Relaxed structures from a DFT study of the reaction SiHCl3(g) → SiHCl2* + Cl* (dissociative adsorption; SiHCl2 goes to the Sn atom and Cl to the Si atom) at the two atoms of one dimer (bare Si and bare Sn) on otherwise H-covered Si(001)-2×1

They can include metastable forms and reference structures, such as a clean host or a free molecule. Learned potentials proposed many of the starting structures, and made any amorphous part.

A slab (Cl3H47Si112Sn), relaxed in r2SCAN+rVV10 with the first 64 atoms held:
163
Lattice="15.3748 0 0 0 15.3748 0 0 0 27.5" pbc="T T F"
H 1.922 0.789 6
H 5.766 0.789 6
H 9.609 0.789 6
H 13.453 0.789 6
H 1.922 3.055 6
H 5.766 3.055 6
H 9.609 3.055 6
H 13.453 3.055 6
H 1.922 4.633 6
H 5.766 4.633 6
H 9.609 4.633 6
H 13.453 4.633 6
H 1.922 6.899 6
H 5.766 6.899 6
H 9.609 6.899 6
H 13.453 6.899 6
H 1.922 8.476 6
H 5.766 8.476 6
H 9.609 8.476 6
H 13.453 8.476 6
H 1.922 10.742 6
H 5.766 10.742 6
H 9.609 10.742 6
H 13.453 10.742 6
H 1.922 12.32 6
H 5.766 12.32 6
H 9.609 12.32 6
H 13.453 12.32 6
H 1.922 14.586 6
H 5.766 14.586 6
H 9.609 14.586 6
H 13.453 14.586 6
Si 1.922 1.922 6.968
Si 5.766 1.922 6.968
Si 9.609 1.922 6.968
Si 13.453 1.922 6.968
Si 1.922 5.766 6.968
Si 5.766 5.766 6.968
Si 9.609 5.766 6.968
Si 13.453 5.766 6.968
Si 1.922 9.609 6.968
Si 5.766 9.609 6.968
Si 9.609 9.609 6.968
Si 13.453 9.609 6.968
Si 1.922 13.453 6.968
Si 5.766 13.453 6.968
Si 9.609 13.453 6.968
Si 13.453 13.453 6.968
Si 0 1.922 8.327
Si 3.844 1.922 8.327
Si 7.687 1.922 8.327
Si 11.531 1.922 8.327
Si 0 5.766 8.327
Si 3.844 5.766 8.327
Si 7.687 5.766 8.327
Si 11.531 5.766 8.327
Si 0 9.609 8.327
Si 3.844 9.609 8.327
Si 7.687 9.609 8.327
Si 11.531 9.609 8.327
Si 0 13.453 8.327
Si 3.844 13.453 8.327
Si 7.687 13.453 8.327
Si 11.531 13.453 8.327
Si 3.878 0 9.685
Si 7.653 0 9.682
Si 11.566 0 9.682
Si 15.344 0 9.681
Si 3.873 3.842 9.682
Si 7.656 3.845 9.685
Si 11.56 3.845 9.687
Si 15.34 3.843 9.682
Si 3.874 7.687 9.683
Si 7.662 7.687 9.688
Si 11.569 7.687 9.686
Si 15.338 7.687 9.687
Si 3.873 11.532 9.682
Si 7.656 11.53 9.685
Si 11.56 11.529 9.687
Si 15.34 11.532 9.682
Si 1.923 0 10.958
Si 9.608 0 10.951
Si 1.92 3.843 10.956
Si 9.605 3.852 10.968
Si 1.921 7.687 10.959
Si 9.617 7.687 10.968
Si 1.92 11.532 10.956
Si 9.605 11.522 10.969
Si 5.767 0 11.127
Si 13.458 0 11.119
Si 5.762 3.838 11.119
Si 13.454 3.844 11.122
Si 5.767 7.687 11.119
Si 13.453 7.687 11.136
Si 5.762 11.537 11.12
Si 13.454 11.531 11.122
Si 1.922 1.922 12.273
Si 9.611 1.919 12.269
Si 1.92 5.764 12.273
Si 9.654 5.777 12.301
Si 1.92 9.611 12.273
Si 9.653 9.597 12.302
Si 1.922 13.453 12.273
Si 9.611 13.456 12.269
Si 5.766 1.922 12.53
Si 13.455 1.919 12.519
Si 5.751 5.763 12.513
Si 13.442 5.756 12.529
Si 5.751 9.612 12.514
Si 13.442 9.619 12.529
Si 5.766 13.452 12.53
Si 13.455 13.456 12.519
Si 0.108 1.921 13.765
Si 3.734 1.921 13.767
Si 7.801 1.922 13.767
Si 11.426 1.906 13.757
Si 7.776 5.735 13.754
Si 0.102 5.762 13.759
Si 3.731 5.763 13.772
Si 11.446 5.783 13.814
Si 0.102 9.613 13.758
Si 3.731 9.612 13.772
Si 7.776 9.64 13.756
Si 11.446 9.592 13.814
Si 0.108 13.453 13.765
Si 3.734 13.453 13.767
Si 7.801 13.453 13.766
Si 11.426 13.468 13.756
Si 8.637 7.687 14.698
Si 0.717 0 14.985
Si 3.125 0 14.987
Si 8.412 0 14.989
Si 10.82 0 14.982
Si 0.713 3.845 14.984
Si 3.122 3.84 14.989
Si 8.444 3.836 14.986
Si 10.852 3.829 14.964
Si 0.701 7.687 14.974
Si 3.106 7.687 14.979
Si 0.713 11.53 14.984
Si 3.122 11.534 14.989
Si 8.444 11.539 14.986
Si 10.852 11.546 14.964
Sn 11.128 7.687 15.647
H 7.541 7.679 16.318
H 0.182 0 16.38
H 3.661 0 16.381
H 7.874 -0.001 16.382
H 11.358 0.001 16.374
H 0.179 3.844 16.379
H 3.655 3.837 16.384
H 11.361 3.809 16.368
H 7.901 3.851 16.377
H 0.175 7.687 16.372
H 3.611 7.688 16.381
H 0.179 11.53 16.379
H 3.655 11.538 16.384
H 7.901 11.525 16.377
H 11.361 11.566 16.368
Si 6.9 7.684 17.68
Cl 5.773 6.014 17.812
Cl 5.784 9.362 17.802
Cl 8.378 7.684 19.05

A slab (Cl3H47Si112Sn), relaxed in r2SCAN+rVV10 with the first 64 atoms held:
163
Lattice="15.3748 0 0 0 15.3748 0 0 0 27.5" pbc="T T F"
H 1.922 0.789 6
H 5.766 0.789 6
H 9.609 0.789 6
H 13.453 0.789 6
H 1.922 3.055 6
H 5.766 3.055 6
H 9.609 3.055 6
H 13.453 3.055 6
H 1.922 4.633 6
H 5.766 4.633 6
H 9.609 4.633 6
H 13.453 4.633 6
H 1.922 6.899 6
H 5.766 6.899 6
H 9.609 6.899 6
H 13.453 6.899 6
H 1.922 8.476 6
H 5.766 8.476 6
H 9.609 8.476 6
H 13.453 8.476 6
H 1.922 10.742 6
H 5.766 10.742 6
H 9.609 10.742 6
H 13.453 10.742 6
H 1.922 12.32 6
H 5.766 12.32 6
H 9.609 12.32 6
H 13.453 12.32 6
H 1.922 14.586 6
H 5.766 14.586 6
H 9.609 14.586 6
H 13.453 14.586 6
Si 1.922 1.922 6.968
Si 5.766 1.922 6.968
Si 9.609 1.922 6.968
Si 13.453 1.922 6.968
Si 1.922 5.766 6.968
Si 5.766 5.766 6.968
Si 9.609 5.766 6.968
Si 13.453 5.766 6.968
Si 1.922 9.609 6.968
Si 5.766 9.609 6.968
Si 9.609 9.609 6.968
Si 13.453 9.609 6.968
Si 1.922 13.453 6.968
Si 5.766 13.453 6.968
Si 9.609 13.453 6.968
Si 13.453 13.453 6.968
Si 0 1.922 8.327
Si 3.844 1.922 8.327
Si 7.687 1.922 8.327
Si 11.531 1.922 8.327
Si 0 5.766 8.327
Si 3.844 5.766 8.327
Si 7.687 5.766 8.327
Si 11.531 5.766 8.327
Si 0 9.609 8.327
Si 3.844 9.609 8.327
Si 7.687 9.609 8.327
Si 11.531 9.609 8.327
Si 0 13.453 8.327
Si 3.844 13.453 8.327
Si 7.687 13.453 8.327
Si 11.531 13.453 8.327
Si 3.877 -0.001 9.684
Si 7.653 0 9.681
Si 11.568 -0.001 9.681
Si 15.345 0 9.681
Si 3.872 3.843 9.682
Si 7.655 3.845 9.686
Si 11.557 3.848 9.691
Si 15.338 3.843 9.683
Si 3.873 7.686 9.682
Si 7.663 7.687 9.688
Si 11.57 7.686 9.687
Si 15.337 7.687 9.687
Si 3.873 11.532 9.681
Si 7.657 11.53 9.684
Si 11.565 11.53 9.685
Si 15.341 11.532 9.682
Si 9.61 -0.001 10.947
Si 1.923 -0.001 10.959
Si 1.918 3.842 10.957
Si 9.6 3.86 10.976
Si 1.92 7.687 10.958
Si 9.618 7.688 10.968
Si 1.921 11.531 10.956
Si 9.61 11.527 10.963
Si 13.459 -0.001 11.12
Si 5.761 3.837 11.118
Si 13.452 3.846 11.126
Si 5.767 7.685 11.117
Si 13.453 7.687 11.139
Si 5.763 11.536 11.117
Si 13.456 11.529 11.125
Si 5.766 15.372 11.125
Si 1.922 1.922 12.274
Si 9.614 1.918 12.262
Si 1.917 5.763 12.273
Si 9.647 5.788 12.318
Si 1.922 9.61 12.273
Si 9.662 9.602 12.291
Si 1.922 13.452 12.274
Si 9.612 13.456 12.267
Si 5.764 1.919 12.525
Si 13.456 1.918 12.52
Si 5.749 5.761 12.513
Si 13.439 5.757 12.537
Si 5.753 9.61 12.507
Si 13.444 9.618 12.534
Si 5.767 13.45 12.528
Si 13.456 13.455 12.521
Si 7.784 9.633 13.734
Si 0.108 1.92 13.767
Si 3.735 1.92 13.768
Si 7.801 1.911 13.751
Si 11.425 1.905 13.755
Si 7.76 5.735 13.78
Si 0.102 5.763 13.763
Si 3.729 5.762 13.768
Si 11.442 5.785 13.828
Si 0.106 9.611 13.761
Si 3.735 9.612 13.767
Si 11.445 9.591 13.816
Si 7.801 13.446 13.765
Si 0.11 13.451 13.767
Si 3.736 13.451 13.767
Si 11.426 13.467 13.756
Si 8.646 7.69 14.684
Si 0.718 -0.002 14.986
Si 10.817 -0.001 14.981
Si 0.713 3.844 14.987
Si 3.122 3.84 14.988
Si 8.441 3.816 14.975
Si 10.847 3.824 14.966
Si 0.709 7.687 14.979
Si 3.115 7.689 14.976
Si 0.718 11.529 14.986
Si 3.127 11.531 14.989
Si 8.44 11.528 14.979
Si 10.848 11.545 14.964
Si 3.126 15.373 14.987
Si 8.41 15.37 14.984
Sn 11.114 7.693 15.661
H 0.184 -0.001 16.38
H 3.664 0 16.38
H 7.869 0.003 16.376
H 11.355 0.001 16.374
H 0.182 3.843 16.382
H 3.659 3.844 16.383
H 7.889 3.795 16.36
H 11.349 3.798 16.373
H 0.184 7.687 16.377
H 3.634 7.692 16.375
H 0.184 11.529 16.381
H 3.667 11.528 16.381
H 7.886 11.501 16.365
H 11.357 11.567 16.369
H 5.894 5.625 16.562
Cl 6.696 8.336 17.069
Si 6.239 6.448 17.727
Cl 7.87 5.706 18.669
Cl 4.68 6.546 19.013

A slab (Cl3H47Si112Sn), relaxed in r2SCAN+rVV10 with the first 64 atoms held:
163
Lattice="15.3748 0 0 0 15.3748 0 0 0 27.5" pbc="T T F"
H 1.922 0.789 6
H 5.766 0.789 6
H 9.609 0.789 6
H 13.453 0.789 6
H 1.922 3.055 6
H 5.766 3.055 6
H 9.609 3.055 6
H 13.453 3.055 6
H 1.922 4.633 6
H 5.766 4.633 6
H 9.609 4.633 6
H 13.453 4.633 6
H 1.922 6.899 6
H 5.766 6.899 6
H 9.609 6.899 6
H 13.453 6.899 6
H 1.922 8.476 6
H 5.766 8.476 6
H 9.609 8.476 6
H 13.453 8.476 6
H 1.922 10.742 6
H 5.766 10.742 6
H 9.609 10.742 6
H 13.453 10.742 6
H 1.922 12.32 6
H 5.766 12.32 6
H 9.609 12.32 6
H 13.453 12.32 6
H 1.922 14.586 6
H 5.766 14.586 6
H 9.609 14.586 6
H 13.453 14.586 6
Si 1.922 1.922 6.968
Si 5.766 1.922 6.968
Si 9.609 1.922 6.968
Si 13.453 1.922 6.968
Si 1.922 5.766 6.968
Si 5.766 5.766 6.968
Si 9.609 5.766 6.968
Si 13.453 5.766 6.968
Si 1.922 9.609 6.968
Si 5.766 9.609 6.968
Si 9.609 9.609 6.968
Si 13.453 9.609 6.968
Si 1.922 13.453 6.968
Si 5.766 13.453 6.968
Si 9.609 13.453 6.968
Si 13.453 13.453 6.968
Si 0 1.922 8.327
Si 3.844 1.922 8.327
Si 7.687 1.922 8.327
Si 11.531 1.922 8.327
Si 0 5.766 8.327
Si 3.844 5.766 8.327
Si 7.687 5.766 8.327
Si 11.531 5.766 8.327
Si 0 9.609 8.327
Si 3.844 9.609 8.327
Si 7.687 9.609 8.327
Si 11.531 9.609 8.327
Si 0 13.453 8.327
Si 3.844 13.453 8.327
Si 7.687 13.453 8.327
Si 11.531 13.453 8.327
Si 3.877 0 9.685
Si 7.653 0 9.682
Si 11.565 0 9.683
Si 15.343 0 9.682
Si 3.872 3.843 9.682
Si 7.656 3.845 9.685
Si 11.561 3.846 9.688
Si 15.34 3.843 9.683
Si 3.874 7.687 9.682
Si 7.663 7.687 9.687
Si 11.571 7.687 9.685
Si 15.338 7.687 9.687
Si 3.873 11.532 9.681
Si 7.656 11.53 9.684
Si 11.561 11.53 9.687
Si 15.341 11.532 9.682
Si 1.922 0 10.958
Si 9.607 -0.001 10.953
Si 1.92 3.843 10.957
Si 9.605 3.852 10.969
Si 1.921 7.687 10.958
Si 9.619 7.686 10.964
Si 1.92 11.532 10.957
Si 9.605 11.524 10.966
Si 5.767 -0.001 11.126
Si 13.457 0 11.122
Si 5.762 3.837 11.118
Si 13.454 3.845 11.125
Si 5.767 7.687 11.116
Si 13.454 7.687 11.137
Si 5.762 11.537 11.118
Si 13.455 11.531 11.124
Si 1.921 1.922 12.274
Si 9.61 1.919 12.27
Si 1.92 5.765 12.273
Si 9.654 5.779 12.3
Si 1.921 9.61 12.273
Si 9.655 9.597 12.293
Si 1.921 13.453 12.274
Si 9.609 13.454 12.272
Si 5.765 1.921 12.528
Si 13.454 1.92 12.523
Si 5.751 5.763 12.511
Si 13.443 5.757 12.535
Si 5.752 9.611 12.509
Si 13.446 9.618 12.53
Si 5.766 13.452 12.529
Si 13.455 13.455 12.522
Si 7.781 9.635 13.743
Si 0.108 1.922 13.767
Si 3.734 1.921 13.767
Si 7.798 1.921 13.764
Si 11.423 1.907 13.76
Si 7.777 5.736 13.751
Si 0.105 5.764 13.763
Si 3.732 5.764 13.769
Si 11.443 5.777 13.816
Si 0.106 9.611 13.762
Si 3.733 9.611 13.769
Si 11.444 9.598 13.806
Si 0.108 13.453 13.767
Si 3.734 13.453 13.767
Si 7.798 13.45 13.769
Si 11.425 13.469 13.76
Si 8.616 7.687 14.711
Si 0.717 0 14.986
Si 3.125 0 14.987
Si 8.409 0 14.989
Si 10.816 0 14.984
Si 0.716 3.845 14.986
Si 3.125 3.841 14.988
Si 8.433 3.836 14.986
Si 10.842 3.827 14.97
Si 0.71 7.688 14.981
Si 3.118 7.687 14.983
Si 0.716 11.53 14.986
Si 3.125 11.533 14.988
Si 8.438 11.531 14.983
Si 10.846 11.545 14.963
Sn 11.135 7.694 15.632
H 0.184 -0.001 16.381
H 3.662 0 16.381
H 7.872 0.001 16.382
H 11.354 0.001 16.377
H 0.183 3.844 16.381
H 3.663 3.844 16.382
H 7.875 3.849 16.37
H 11.354 3.81 16.375
H 0.181 7.688 16.378
H 3.645 7.688 16.382
H 0.183 11.529 16.38
H 3.663 11.531 16.381
H 7.891 11.502 16.374
H 11.355 11.557 16.369
Cl 6.883 7.721 16.932
H 9.211 8.793 18.254
Si 8.221 7.744 18.51
Cl 9.079 5.922 18.647
Cl 7.159 8.15 20.184
